Crystal record: Ni9ZnSi2 (P4/mmm)

Ni9ZnSi2 was modelled from Ni9ZnGa2 (P4/mmm; itself a constructed crystal) by replacing Ga by Si.

Method
PBEsol: plane-wave DFT (VASP), gave the structure
PET-OMat-S: machine-learned potential, relaxed for itself
r2SCAN: meta-GGA DFT (VASP), at the PBEsol geometry

Computing times, on virtual CPUs of a shared Intel Xeon server
Method | k-points | One run
PBEsol (VASP) | 10×10×3 | not given
r2SCAN (VASP) | 10×10×3 | not given
PET-OMat-S | n/a | under 1 s on 1 CPU
PBEsol+DMFT (w2dynamics) | 10×10×4 | 14 min on 16 CPUs
One run is the wall time to compute the 12-atom cell from scratch, at fixed geometry with those k-points, plus any analysis of its bands, orbitals and charges, which differs between methods. DMFT's k-points and times are for primitive cells, which can have fewer atoms, and one run covers its bands and all the iterations of its loop.

The properties listed below are for a state with no moment on Ni. The density of states is a broadened average over interpolated bands, and can be 20% or more from the value at the Fermi level itself.

Structure
{"space_group": "P4/mmm (No. 123)", "abc_angstrom": [3.483, 3.483, 10.433], "angles": [90, 90, 90], "sites": [["Ni", "1a", 0, 0, 0], ["Ni", "2e", 0, 0.5, 0.5], ["Ni", "2g", 0, 0, 0.3371], ["Ni", "4i", 0, 0.5, 0.1733], ["Zn", "1c", 0.5, 0.5, 0], ["Si", "2h", 0.5, 0.5, 0.3327]]}

Stability
At 0 K, PET-OMat-S finds no imaginary vibration in a supercell of 48 atoms.

Properties
Formation energy (eV/atom): PBEsol gives −0.390, PET-OMat-S gives −0.337
Volume per atom (Å³): PBEsol gives 10.55, PET-OMat-S gives 10.92
Bulk modulus (GPa): PET-OMat-S gives 203
Density of states within 0.4 eV of E_F (states/eV per atom): PBEsol gives 1.03, r2SCAN gives 0.94

It has no band gap in PBEsol, and the states at the Fermi level are mainly Ni d. Dynamical mean-field theory (PBEsol+DMFT in w2dynamics; U = 8.5 eV and J = 0.93 eV on Ni d) describes the paramagnet at 600 K. Such results depend on U and J. The paramagnet is a Fermi liquid. It has a mass enhancement of 1.6 and no large unscreened d moment.